Relaxed structures: Y2Pt2In

Films of Y2Pt2In with (100) faces were cut to different thicknesses. Each has the bulk's composition, and bare surfaces. The in-plane lattice was held at the bulk's, and all atoms relaxed.

The (100) surface of Y2Pt2In (P4/mbm), 3.8 Å film, relaxed in r2SCAN:
5
Lattice="7.7659 0 0 0 3.6432 0 0 0 15.6194" pbc="T T F"
Y 4.68 0 6.374
Pt 2.561 1.822 7.298
In 0 1.822 7.81
Pt 5.205 1.822 8.321
Y 3.085 0 9.245

The (100) surface of Y2Pt2In (P4/mbm), 3.8 Å film, relaxed in PBEsol:
5
Lattice="7.6954 0 0 0 3.6079 0 0 0 15.6194" pbc="T T F"
Y 4.682 0 6.404
Pt 2.553 1.804 7.255
In 0 1.804 7.81
Pt 5.142 1.804 8.364
Y 3.013 0 9.215

The (100) surface of Y2Pt2In (P4/mbm), 3.8 Å film, relaxed in r2SCAN+SOC:
5
Lattice="7.7474 0 0 0 3.6529 0 0 0 15.6194" pbc="T T F"
Y 4.58 0 6.33
Pt 2.548 1.826 7.367
In 0 1.826 7.81
Pt 5.2 1.826 8.252
Y 3.167 0 9.29

The (100) surface of Y2Pt2In (P4/mbm), 7.7 Å film, relaxed in r2SCAN:
10
Lattice="7.7659 0 0 0 3.6432 0 0 0 19.4671" pbc="T T F"
Y 5.05 0 6.643
Pt 2.813 1.822 6.86
In 0.049 1.822 7.728
Pt 4.999 1.822 8.778
Y 2.62 0 9.074
Y 6.503 0 10.393
Pt 1.116 1.822 10.689
In 3.932 1.822 11.739
Pt 6.696 1.822 12.607
Y 1.167 0 12.824

The (100) surface of Y2Pt2In (P4/mbm), 7.7 Å film, relaxed in PBEsol:
10
Lattice="7.6954 0 0 0 3.6079 0 0 0 19.4671" pbc="T T F"
Y 4.962 0 6.614
Pt 2.757 1.804 6.912
In 0.065 1.804 7.778
Pt 4.981 1.804 8.725
Y 2.625 0 9.111
Y 6.473 0 10.356
Pt 1.133 1.804 10.742
In 3.913 1.804 11.689
Pt 6.605 1.804 12.555
Y 1.114 0 12.853

The (100) surface of Y2Pt2In (P4/mbm), 7.7 Å film, relaxed in r2SCAN+SOC:
10
Lattice="7.7474 0 0 0 3.6529 0 0 0 19.4671" pbc="T T F"
Y 4.995 0 6.608
Pt 2.777 1.826 6.892
In 0.061 1.826 7.745
Pt 5.022 1.826 8.723
Y 2.639 0 9.1
Y 6.513 0 10.367
Pt 1.149 1.826 10.744
In 3.935 1.826 11.722
Pt 6.651 1.826 12.575
Y 1.121 0 12.859

The (100) surface of Y2Pt2In (P4/mbm), 11.5 Å film, relaxed in r2SCAN:
15
Lattice="7.7659 0 0 0 3.6432 0 0 0 23.3148" pbc="T T F"
Y 4.892 0 6.588
Pt 2.701 1.822 6.887
In 7.72 1.822 7.765
Pt 4.959 1.822 8.716
Y 2.59 0 9.141
Y 6.39 0 10.424
Pt 0.953 1.822 10.577
In 3.883 1.822 11.657
Pt 6.813 1.822 12.737
Y 1.375 0 12.891
Y 5.176 0 14.174
Pt 2.807 1.822 14.599
In 0.046 1.822 15.549
Pt 5.065 1.822 16.428
Y 2.874 0 16.727

The (100) surface of Y2Pt2In (P4/mbm), 11.5 Å film, relaxed in PBEsol:
15
Lattice="7.6954 0 0 0 3.6079 0 0 0 23.3148" pbc="T T F"
Y 4.819 0 6.588
Pt 2.653 1.804 6.934
In 7.658 1.804 7.822
Pt 4.92 1.804 8.702
Y 2.583 0 9.168
Y 6.328 0 10.428
Pt 0.955 1.804 10.606
In 3.848 1.804 11.657
Pt 6.74 1.804 12.709
Y 1.368 0 12.887
Y 5.112 0 14.147
Pt 2.775 1.804 14.613
In 0.037 1.804 15.493
Pt 5.042 1.804 16.381
Y 2.876 0 16.727

The (100) surface of Y2Pt2In (P4/mbm), 11.5 Å film, relaxed in r2SCAN+SOC:
15
Lattice="7.7474 0 0 0 3.6529 0 0 0 23.3148" pbc="T T F"
Y 4.843 0 6.569
Pt 2.667 1.826 6.916
In 7.704 1.826 7.79
Pt 4.963 1.826 8.681
Y 2.602 0 9.16
Y 6.38 0 10.421
Pt 0.96 1.826 10.587
In 3.874 1.826 11.657
Pt 6.787 1.826 12.728
Y 1.367 0 12.894
Y 5.146 0 14.155
Pt 2.785 1.826 14.634
In 0.043 1.826 15.525
Pt 5.081 1.826 16.399
Y 2.905 0 16.746

The (100) surface of Y2Pt2In (P4/mbm), 15.4 Å film, relaxed in r2SCAN:
20
Lattice="7.7659 0 0 0 3.6432 0 0 0 27.1625" pbc="T T F"
Y 4.911 0 6.529
Pt 2.734 1.822 6.894
In 0.017 1.822 7.734
Pt 5.034 1.822 8.65
Y 2.665 0 9.137
Y 6.448 0 10.373
Pt 1.018 1.822 10.565
In 3.935 1.822 11.686
Pt 6.811 1.822 12.667
Y 1.374 0 12.948
Y 5.257 0 14.214
Pt 2.928 1.822 14.496
In 0.052 1.822 15.476
Pt 4.901 1.822 16.597
Y 2.565 0 16.79
Y 6.548 0 18.025
Pt 1.151 1.822 18.512
In 3.9 1.822 19.429
Pt 6.617 1.822 20.268
Y 1.028 0 20.633

The (100) surface of Y2Pt2In (P4/mbm), 15.4 Å film, relaxed in PBEsol:
20
Lattice="7.6954 0 0 0 3.6079 0 0 0 27.1625" pbc="T T F"
Y 4.847 0 6.556
Pt 2.697 1.804 6.958
In 0.025 1.804 7.807
Pt 4.993 1.804 8.666
Y 2.658 0 9.183
Y 6.386 0 10.397
Pt 1.015 1.804 10.602
In 3.9 1.804 11.704
Pt 6.747 1.804 12.666
Y 1.361 0 12.951
Y 5.208 0 14.211
Pt 2.899 1.804 14.496
In 0.052 1.804 15.459
Pt 4.862 1.804 16.56
Y 2.539 0 16.765
Y 6.505 0 17.979
Pt 1.146 1.804 18.497
In 3.873 1.804 19.356
Pt 6.544 1.804 20.205
Y 1 0 20.607

The (100) surface of Y2Pt2In (P4/mbm), 15.4 Å film, relaxed in r2SCAN+SOC:
20
Lattice="7.7474 0 0 0 3.6529 0 0 0 27.1625" pbc="T T F"
Y 4.853 0 6.499
Pt 2.701 1.826 6.932
In 0.026 1.826 7.765
Pt 5.053 1.826 8.599
Y 2.692 0 9.166
Y 6.434 0 10.371
Pt 1.025 1.826 10.573
In 3.928 1.826 11.708
Pt 6.784 1.826 12.656
Y 1.367 0 12.938
Y 5.24 0 14.224
Pt 2.911 1.826 14.506
In 0.054 1.826 15.454
Pt 4.899 1.826 16.589
Y 2.56 0 16.791
Y 6.566 0 17.996
Pt 1.179 1.826 18.564
In 3.9 1.826 19.397
Pt 6.575 1.826 20.231
Y 0.979 0 20.663
